Relaxed surfaces of LuTmCl6 (C2)

Miller indices refer to the conventional cell with roughly a = 6.8 Å, b = 11.7 Å, c = 6.5 Å, beta = 109.9°. A slab's termination, or an adsorbate's site, needn't be the most stable one. Unless it was free, the lattice is the bulk crystal's, which may come from another functional.

A (001) slab with CO added as an adsorbate (1 C, 12 Cl, 2 Lu, 1 O and 2 Tm atoms), relaxed in r2SCAN with the first 8 atoms held:
18
Lattice="6.7362 0 0 -3.3579 5.8396 0 0 0 24.4421" pbc="T T F"
Cl 4.615 0.193 6.4
Cl 1.225 1.762 6.42
Cl 4.294 3.898 6.419
Tm 3.376 1.944 7.874
Lu -3.357 5.839 7.874
Cl 2.14 0.174 9.328
Cl 5.511 1.743 9.347
Cl 2.461 3.899 9.327
Cl 3.21 2.057 12.616
Cl 0.17 4.192 12.602
Cl -3.212 5.763 12.613
Tm 2.291 0.105 14.076
Lu 2.3 4.002 14.067
Cl 1.383 2.066 15.529
Cl -2.309 4.185 15.533
Cl 1.076 5.751 15.538
C 2.376 0.724 18.751
O 2.501 1.712 19.277

A (001) slab (12 Cl, 2 Lu and 2 Tm atoms), relaxed in r2SCAN with the first 8 atoms held:
16
Lattice="6.7362 0 0 -3.3579 5.8396 0 0 0 24.4421" pbc="T T F"
Cl 4.615 0.193 6.4
Cl 1.225 1.762 6.42
Cl 4.294 3.898 6.419
Tm 3.376 1.944 7.874
Lu -3.357 5.839 7.874
Cl 2.14 0.174 9.328
Cl 5.511 1.743 9.347
Cl 2.461 3.899 9.327
Cl 3.21 2.057 12.616
Cl 0.17 4.192 12.602
Cl -3.212 5.763 12.613
Tm 2.291 0.105 14.076
Lu 2.3 4.002 14.067
Cl 1.383 2.066 15.529
Cl -2.309 4.185 15.533
Cl 1.076 5.751 15.538
